Relaxed structures from a DFT study of a single Cu adatom on Co(0001) with Pt in a quarter of its top layer

They can include metastable forms and reference structures, such as a clean host or a free molecule. Learned potentials proposed many of the starting structures, and made any amorphous part.

A clean slab (Co60Pt4, net moment 113 μB), relaxed in r2SCAN+rVV10 with the first 32 atoms held:
64
Lattice="9.8556 0 0 4.9278 8.5352 0 0 0 21.5" pbc="T T F"
Co 0 0 2
Co 2.464 0 2
Co 4.928 0 2
Co 7.392 0 2
Co 1.232 2.134 2
Co 3.696 2.134 2
Co 6.16 2.134 2
Co 8.624 2.134 2
Co 2.464 4.268 2
Co 4.928 4.268 2
Co 7.392 4.268 2
Co 9.856 4.268 2
Co 3.696 6.401 2
Co 6.16 6.401 2
Co 8.624 6.401 2
Co 11.088 6.401 2
Co 2.464 1.423 4.003
Co 4.928 1.423 4.003
Co 7.392 1.423 4.003
Co 9.856 1.423 4.003
Co 3.696 3.556 4.003
Co 6.16 3.556 4.003
Co 8.624 3.556 4.003
Co 11.088 3.556 4.003
Co 4.928 5.69 4.003
Co 7.392 5.69 4.003
Co 9.856 5.69 4.003
Co 12.319 5.69 4.003
Co 6.16 7.824 4.003
Co 8.624 7.824 4.003
Co 11.088 7.824 4.003
Co 13.551 7.824 4.003
Co 0 0 6.06
Co 4.928 0 6.06
Co 3.703 2.138 6.07
Co 6.152 2.138 6.07
Co 8.631 2.138 6.07
Co 11.08 2.138 6.07
Co 2.464 4.268 6.06
Co 4.928 4.259 6.07
Co 7.392 4.268 6.06
Co 9.856 4.259 6.07
Co 6.167 6.405 6.07
Co 8.616 6.405 6.07
Co 11.095 6.405 6.07
Co 13.544 6.405 6.07
Co 7.392 8.527 6.07
Co 12.32 8.527 6.07
Co 4.928 1.422 8.013
Co 9.856 1.422 8.013
Co 3.695 3.557 8.013
Co 6.16 3.557 8.013
Co 8.623 3.557 8.013
Co 11.088 3.557 8.013
Co 7.392 5.69 8.013
Co 12.319 5.69 8.013
Co 6.159 7.824 8.013
Co 8.624 7.824 8.013
Co 11.087 7.824 8.013
Co 13.552 7.824 8.013
Pt 2.464 1.423 8.228
Pt 7.392 1.423 8.228
Pt 4.928 5.69 8.228
Pt 9.856 5.69 8.228

A clean slab (Co60Pt4, net moment 106 μB), relaxed in RPBE with the first 32 atoms held:
64
Lattice="10.0624 0 0 5.0312 8.7143 0 0 0 21.9511" pbc="T T F"
Co 0 0 2.042
Co 2.516 0 2.042
Co 5.031 0 2.042
Co 7.547 0 2.042
Co 1.258 2.179 2.042
Co 3.773 2.179 2.042
Co 6.289 2.179 2.042
Co 8.805 2.179 2.042
Co 2.516 4.357 2.042
Co 5.031 4.357 2.042
Co 7.547 4.357 2.042
Co 10.062 4.357 2.042
Co 3.773 6.536 2.042
Co 6.289 6.536 2.042
Co 8.805 6.536 2.042
Co 11.32 6.536 2.042
Co 2.516 1.452 4.087
Co 5.031 1.452 4.087
Co 7.547 1.452 4.087
Co 10.062 1.452 4.087
Co 3.773 3.631 4.087
Co 6.289 3.631 4.087
Co 8.805 3.631 4.087
Co 11.32 3.631 4.087
Co 5.031 5.809 4.087
Co 7.547 5.809 4.087
Co 10.062 5.809 4.087
Co 12.578 5.809 4.087
Co 6.289 7.988 4.087
Co 8.805 7.988 4.087
Co 11.32 7.988 4.087
Co 13.836 7.988 4.087
Co 0 0 6.158
Co 5.031 0 6.158
Co 3.779 2.182 6.158
Co 6.283 2.182 6.158
Co 8.81 2.182 6.158
Co 11.314 2.182 6.158
Co 2.516 4.357 6.158
Co 5.031 4.35 6.158
Co 7.547 4.357 6.158
Co 10.062 4.35 6.158
Co 6.295 6.539 6.158
Co 8.799 6.539 6.158
Co 11.326 6.539 6.158
Co 13.83 6.539 6.158
Co 7.547 8.707 6.158
Co 12.578 8.707 6.158
Co 5.031 1.453 8.143
Co 10.062 1.453 8.143
Co 3.774 3.631 8.143
Co 6.288 3.631 8.143
Co 8.805 3.631 8.143
Co 11.32 3.631 8.143
Co 7.547 5.81 8.143
Co 12.578 5.81 8.143
Co 6.29 7.988 8.143
Co 8.804 7.988 8.143
Co 11.321 7.988 8.143
Co 13.835 7.988 8.143
Pt 2.516 1.452 8.337
Pt 7.547 1.452 8.337
Pt 5.031 5.809 8.337
Pt 10.062 5.809 8.337
